Relaxed surfaces of CoFe3Al4 (Cmmm)

Miller indices refer to the conventional cell with roughly a = 11.0 Å, b = 5.5 Å, c = 3.2 Å. A slab's termination, or an adsorbate's site, needn't be the most stable one. Unless it was free, the lattice is the bulk crystal's, which may come from another functional.

A (021) slab (48 Al, 12 Co and 36 Fe atoms), relaxed in r2SCAN:
96
Lattice="8.4936 0 0 0 11.0105 0 0 0 24.6221" pbc="T T F"
Al 6.033 1.386 6.908
Al 1.786 4.119 6.908
Al 1.786 6.891 6.908
Al 6.033 9.624 6.908
Al 1.904 1.323 6.998
Al 6.151 4.183 6.998
Al 6.151 6.828 6.998
Al 1.904 9.688 6.998
Fe 8.179 2.696 7.144
Fe 3.932 2.81 7.144
Fe 3.932 8.201 7.144
Fe 8.179 8.315 7.144
Co 4.01 0 7.173
Fe 8.168 0 7.205
Fe 3.921 5.505 7.205
Co 8.257 5.505 7.173
Fe 6.658 0 9.055
Fe 6.675 2.741 9.065
Fe 2.428 2.764 9.065
Fe 2.411 5.505 9.055
Fe 2.428 8.246 9.065
Fe 6.675 8.269 9.065
Co 2.369 0 9.228
Al 0.282 1.36 9.238
Al 4.477 1.365 9.17
Al 0.23 4.14 9.17
Al 4.529 4.145 9.238
Co 6.616 5.505 9.228
Al 0.23 6.87 9.17
Al 4.529 6.865 9.238
Al 4.477 9.646 9.17
Al 0.282 9.65 9.238
Al 2.138 1.378 11.241
Al 6.394 1.372 11.223
Al 2.147 4.134 11.223
Al 6.385 4.128 11.241
Al 2.147 6.877 11.223
Al 6.385 6.883 11.241
Al 2.138 9.633 11.241
Al 6.394 9.639 11.223
Co 0.004 0 11.317
Fe 4.261 0 11.282
Fe 0.013 2.74 11.295
Fe 4.259 2.765 11.295
Fe 0.015 5.505 11.282
Co 4.25 5.505 11.317
Fe 4.259 8.246 11.295
Fe 0.013 8.27 11.295
Fe 1.768 0 13.34
Co 6.026 0 13.305
Fe 6.017 2.74 13.327
Fe 1.77 2.765 13.327
Co 1.779 5.505 13.305
Fe 6.015 5.505 13.34
Fe 1.77 8.246 13.327
Fe 6.017 8.27 13.327
Al 3.891 1.378 13.382
Al 8.129 1.372 13.399
Al 3.882 4.134 13.399
Al 8.138 4.128 13.382
Al 3.882 6.877 13.399
Al 8.138 6.883 13.382
Al 3.891 9.633 13.382
Al 8.129 9.639 13.399
Co 3.66 0 15.394
Al 5.747 1.36 15.384
Al 1.501 4.145 15.384
Co 7.907 5.505 15.394
Al 1.501 6.865 15.384
Al 5.747 9.65 15.384
Al 1.552 1.365 15.452
Al 5.799 4.14 15.452
Al 5.799 6.87 15.452
Al 1.552 9.646 15.452
Fe 7.865 0 15.567
Fe 7.848 2.741 15.557
Fe 3.601 2.764 15.557
Fe 3.619 5.505 15.567
Fe 3.601 8.246 15.557
Fe 7.848 8.269 15.557
Co 2.02 0 17.449
Fe 6.355 0 17.417
Fe 2.108 5.505 17.417
Co 6.266 5.505 17.449
Fe 6.344 2.696 17.478
Fe 2.097 2.81 17.478
Fe 2.097 8.201 17.478
Fe 6.344 8.315 17.478
Al 4.125 1.323 17.624
Al 8.372 4.183 17.624
Al 8.372 6.828 17.624
Al 4.125 9.688 17.624
Al 8.49 1.386 17.714
Al 4.243 4.119 17.714
Al 4.243 6.891 17.714
Al 8.49 9.624 17.714

A (401) slab (48 Al, 12 Co and 36 Fe atoms), relaxed in r2SCAN:
96
Lattice="5.5029 0 0 0 16.9901 0 0 0 24.6657" pbc="T T F"
Al 1.399 2.492 6.909
Al 4.104 2.492 6.909
Al 1.353 10.987 6.909
Al 4.15 10.987 6.909
Al 1.324 6.815 7.026
Al 4.179 6.815 7.026
Al 1.427 15.31 7.026
Al 4.076 15.31 7.026
Fe 0 0.367 7.128
Fe 0 4.603 7.093
Fe 2.751 8.862 7.128
Fe 2.751 13.098 7.093
Co 2.751 0.434 7.186
Co 0 8.929 7.186
Fe 2.751 4.642 7.273
Fe 0 13.137 7.273
Fe 0 3.129 9.038
Fe 2.751 11.624 9.038
Fe 2.751 3.094 9.059
Fe 2.751 7.366 9.146
Fe 0 11.589 9.059
Fe 0 15.861 9.146
Al 1.395 0.929 9.161
Al 4.107 0.929 9.161
Al 1.356 9.424 9.161
Al 4.147 9.424 9.161
Al 1.36 5.203 9.275
Al 4.143 5.203 9.275
Co 0 7.289 9.283
Al 1.392 13.698 9.275
Al 4.111 13.698 9.275
Co 2.751 15.784 9.283
Al 1.368 2.842 11.216
Al 4.135 2.842 11.216
Al 1.383 11.337 11.216
Al 4.12 11.337 11.216
Fe 0 0.699 11.266
Fe 2.751 0.675 11.265
Al 1.373 7.039 11.303
Al 4.13 7.039 11.303
Fe 0 9.17 11.265
Fe 2.751 9.194 11.266
Al 1.378 15.535 11.303
Al 4.124 15.535 11.303
Co 0 4.931 11.358
Fe 2.751 4.933 11.364
Fe 0 13.428 11.364
Co 2.751 13.426 11.358
Co 0 2.46 13.308
Fe 2.751 2.458 13.302
Fe 0 10.953 13.302
Co 2.751 10.955 13.308
Al 1.373 0.352 13.363
Al 4.13 0.352 13.363
Al 1.368 4.549 13.449
Al 4.135 4.549 13.449
Fe 0 6.692 13.4
Fe 2.751 6.716 13.401
Al 1.378 8.847 13.363
Al 4.124 8.847 13.363
Al 1.383 13.044 13.449
Al 4.12 13.044 13.449
Fe 0 15.211 13.401
Fe 2.751 15.187 13.4
Co 0 0.102 15.383
Al 1.36 2.188 15.391
Al 4.143 2.188 15.391
Co 2.751 8.597 15.383
Al 1.392 10.683 15.391
Al 4.111 10.683 15.391
Fe 2.751 0.026 15.519
Al 1.395 6.462 15.505
Al 4.107 6.462 15.505
Fe 0 8.521 15.519
Al 1.356 14.957 15.505
Al 4.147 14.957 15.505
Fe 0 4.262 15.628
Fe 2.751 4.297 15.607
Fe 0 12.792 15.607
Fe 2.751 12.757 15.628
Fe 2.751 2.75 17.393
Fe 0 11.245 17.393
Fe 0 7.024 17.538
Co 2.751 6.957 17.48
Co 0 15.452 17.48
Fe 2.751 15.519 17.538
Al 1.324 0.576 17.639
Al 4.179 0.576 17.639
Fe 0 2.788 17.572
Al 1.427 9.071 17.639
Al 4.076 9.071 17.639
Fe 2.751 11.283 17.572
Al 1.399 4.899 17.757
Al 4.104 4.899 17.757
Al 1.353 13.394 17.757
Al 4.15 13.394 17.757

A (210) slab (24 Al, 6 Co and 18 Fe atoms), relaxed in r2SCAN:
48
Lattice="3.2349 0 0 0 15.5679 0 0 0 23.9106" pbc="T T F"
Al 1.617 3.929 6.988
Al 1.617 7.81 7.001
Al 1.617 11.701 6.995
Al 1.617 15.55 7.028
Fe 0 1.97 7.055
Fe 0 5.874 7.089
Fe 0 9.757 7.082
Co 0 13.602 7.175
Al 1.617 1.948 9.049
Fe 0 3.873 9.04
Al 1.617 5.854 9.032
Co 0 7.794 9.048
Al 1.617 9.72 9.045
Fe 0 11.679 9.047
Al 1.617 13.636 9.034
Fe 0 0.032 9.056
Al 1.617 0.006 10.981
Co 0 1.96 10.998
Al 1.617 3.899 10.967
Fe 0 5.86 10.963
Al 1.617 7.786 10.975
Fe 0 9.722 10.996
Al 1.617 11.668 10.982
Fe 0 13.599 10.995
Fe 0 0.027 12.917
Al 1.617 1.958 12.93
Fe 0 3.904 12.915
Al 1.617 5.84 12.937
Fe 0 7.766 12.948
Al 1.617 9.727 12.945
Co 0 11.666 12.914
Al 1.617 13.62 12.931
Fe 0 1.947 14.865
Al 1.617 3.906 14.867
Co 0 5.832 14.863
Al 1.617 7.772 14.88
Fe 0 9.753 14.872
Al 1.617 11.677 14.863
Fe 0 13.593 14.856
Al 1.617 15.558 14.878
Co 0 0.024 16.737
Fe 0 3.869 16.829
Fe 0 7.752 16.823
Al 1.617 1.924 16.916
Al 1.617 5.815 16.911
Al 1.617 9.697 16.923
Fe 0 11.656 16.857
Al 1.617 13.644 16.884

A (310) slab (32 Al, 8 Co and 24 Fe atoms), relaxed in r2SCAN:
64
Lattice="3.2349 0 0 0 19.8437 0 0 0 27.1124" pbc="T T F"
Al 1.617 16.917 7.133
Co 0 15.22 7.648
Al 1.617 13.348 7.768
Fe 0 11.461 8.211
Fe 0 1.547 8.33
Al 1.617 9.556 8.493
Al 1.617 19.423 8.514
Fe 0 7.697 8.953
Fe 0 17.557 8.961
Al 1.617 5.789 9.219
Al 1.617 15.614 9.435
Fe 0 3.862 9.587
Fe 0 13.715 9.777
Al 1.617 1.935 10.145
Al 1.617 11.811 10.152
Co 0 0 10.475
Co 0 9.936 10.519
Al 1.617 8.037 10.867
Al 1.617 17.952 10.87
Fe 0 6.086 11.239
Fe 0 16.011 11.326
Al 1.617 4.214 11.621
Al 1.617 14.1 11.688
Fe 0 2.301 12.027
Fe 0 12.203 12.073
Al 1.617 0.379 12.394
Al 1.617 10.301 12.412
Fe 0 8.41 12.763
Fe 0 18.332 12.777
Al 1.617 6.489 13.131
Al 1.617 16.409 13.197
Co 0 4.585 13.53
Co 0 14.494 13.583
Al 1.617 2.67 13.915
Al 1.617 12.59 13.982
Fe 0 0.747 14.336
Fe 0 10.668 14.351
Al 1.617 8.778 14.701
Al 1.617 18.7 14.719
Fe 0 6.876 15.041
Fe 0 16.779 15.085
Al 1.617 4.979 15.425
Al 1.617 14.865 15.492
Fe 0 3.068 15.788
Fe 0 12.993 15.875
Al 1.617 1.127 16.242
Al 1.617 11.042 16.247
Co 0 9.143 16.594
Co 0 19.079 16.637
Al 1.617 7.268 16.962
Al 1.617 17.144 16.968
Fe 0 5.363 17.337
Fe 0 15.217 17.526
Al 1.617 3.465 17.679
Al 1.617 13.29 17.894
Fe 0 1.521 18.152
Fe 0 11.382 18.161
Al 1.617 9.523 18.621
Al 1.617 19.499 18.599
Fe 0 17.531 18.782
Fe 0 7.618 18.903
Al 1.617 5.73 19.346
Co 0 3.858 19.466
Al 1.617 2.161 19.98
